Relaxed point defects in CoSi (P213)

Each is one defect in a periodic cell, named by the atoms that it adds and removes. Nearby atoms may have rearranged, and its site needn't be the most stable one. Unless it was free, the lattice is the bulk crystal's, which may come from another functional.

Ge in place of one Co atom (Co35GeSi36), relaxed in r2SCAN:
72
Lattice="0 -4.3828 -8.7657 -8.7657 0 4.3828 -4.3828 8.7657 0" pbc="T T T"
Co -4.816 2.745 -7.111
Si -2.601 -2.61 -6.978
Si -4.78 0.419 -6.159
Si -4.81 -3.947 -6.149
Co -2.629 -0.455 -6.137
Co -6.999 -0.415 -6.142
Co -7.032 3.939 -6.114
Si -4.827 4.779 -5.992
Co -6.199 -2.654 -4.798
Co -1.761 -2.622 -4.81
Si -3.983 -1.769 -4.802
Si -8.363 -1.609 -4.834
Co -10.492 1.734 -4.827
Co -6.095 1.757 -4.849
Si -8.328 2.598 -4.797
Si -3.948 2.607 -4.803
Ge -8.355 -3.966 -3.968
Si -10.53 -0.428 -3.951
Si -6.158 -0.385 -3.967
Si -1.793 -0.423 -4.001
Si -10.379 3.937 -3.979
Co -8.317 0.476 -3.918
Co -3.928 0.462 -3.941
Si -6.169 3.967 -3.949
Co -3.91 4.817 -3.904
Co -8.294 4.853 -3.938
Co -9.178 -1.822 -2.659
Co -4.824 -1.721 -2.653
Si -11.356 1.784 -2.609
Si -6.97 1.781 -2.594
Si -2.614 1.797 -2.607
Co -9.183 2.626 -2.623
Co -4.828 2.639 -2.644
Si -6.987 6.168 -2.594
Co -4.823 7.003 -2.648
Si -6.921 -2.544 -2.54
Co -2.66 -0.436 -1.761
Si -9.181 0.404 -1.784
Si -4.801 0.424 -1.786
Co -11.418 3.964 -1.811
Si -9.16 4.801 -1.778
Si -4.807 4.759 -1.778
Co -7.031 -0.438 -1.728
Co -7.02 3.932 -1.735
Co -2.635 3.912 -1.712
Co -10.506 1.751 -0.458
Si -3.962 6.785 -0.5
Si -8.343 -1.789 -0.402
Co -6.121 1.745 -0.443
Co -1.643 1.66 -0.439
Si -8.348 2.609 -0.413
Si -3.97 2.597 -0.401
Co -10.496 6.113 -0.429
Co -6.145 6.112 -0.442
Si -8.383 6.98 -0.424
Si -6.171 -0.402 0.424
Co -8.298 0.454 0.421
Si -10.541 3.962 0.41
Si -6.164 3.963 0.414
Si -6.362 8.264 0.417
Co -3.97 0.476 0.46
Co -8.313 4.839 0.453
Co -3.923 4.795 0.479
Co -9.212 2.653 1.736
Co -9.228 7.055 1.749
Si -6.995 1.791 1.784
Co -4.84 2.638 1.758
Si -11.35 6.164 1.779
Si -6.983 6.161 1.789
Si -9.275 0.417 2.407
Si -9.18 4.819 2.586
Co -11.493 8.331 2.747

Ge in place of one Si atom (Co36GeSi35), relaxed in r2SCAN:
72
Lattice="0 -4.3828 -8.7657 -8.7657 0 4.3828 -4.3828 8.7657 0" pbc="T T T"
Si -2.604 -2.6 -6.983
Co -4.84 2.645 -7.033
Si -4.788 -3.973 -6.166
Si -4.789 0.413 -6.165
Si -4.807 4.779 -6.162
Co -7.026 -0.456 -6.115
Co -2.648 -0.453 -6.114
Co -7.032 3.926 -6.115
Co -6.102 -2.65 -4.867
Co -1.731 -2.647 -4.84
Si -8.368 -1.778 -4.808
Si -3.967 -1.78 -4.794
Co -10.496 1.732 -4.841
Co -6.114 1.741 -4.84
Si -8.351 2.601 -4.79
Si -3.972 2.602 -4.791
Si -10.548 -0.407 -3.975
Si -6.146 -0.392 -3.978
Si -1.779 -0.407 -3.97
Si -10.542 3.958 -3.987
Si -6.163 3.976 -3.97
Co -8.32 -3.939 -3.939
Co -8.302 0.455 -3.925
Co -3.919 0.464 -3.927
Co -8.308 4.841 -3.922
Co -3.924 4.845 -3.929
Co -9.248 -1.721 -2.651
Ge -6.977 -2.596 -2.596
Co -4.804 -1.716 -2.648
Si -11.364 1.778 -2.602
Si -6.981 1.786 -2.601
Si -2.599 1.784 -2.601
Co -9.22 2.65 -2.647
Co -4.836 2.652 -2.648
Si -6.979 6.165 -2.601
Co -4.84 7.032 -2.644
Si -9.175 0.414 -1.78
Si -4.786 0.419 -1.778
Si -9.156 4.788 -1.766
Si -4.789 4.795 -1.782
Co -2.644 -0.452 -1.733
Co -7.028 -0.423 -1.716
Co -11.413 3.899 -1.723
Co -7.023 3.925 -1.733
Co -2.647 3.928 -1.735
Co -10.494 1.735 -0.455
Co -6.112 1.739 -0.452
Co -1.737 1.735 -0.459
Co -6.115 6.117 -0.456
Si -8.359 -1.765 -0.393
Si -8.351 2.603 -0.408
Si -3.969 2.604 -0.41
Co -10.48 6.119 -0.423
Si -8.345 6.987 -0.405
Si -3.972 6.984 -0.411
Si -6.159 -0.404 0.417
Si -10.544 3.973 0.413
Si -6.158 3.974 0.411
Si -6.162 8.355 0.41
Co -8.309 0.463 0.463
Co -3.921 0.459 0.459
Co -8.3 4.837 0.463
Co -3.923 4.842 0.455
Co -9.221 2.651 1.734
Co -4.834 2.654 1.732
Co -9.215 7.033 1.739
Si -6.981 1.785 1.778
Si -11.364 6.164 1.784
Si -6.981 6.164 1.782
Si -9.176 0.41 2.603
Si -9.171 4.795 2.603
Co -11.413 8.307 2.645
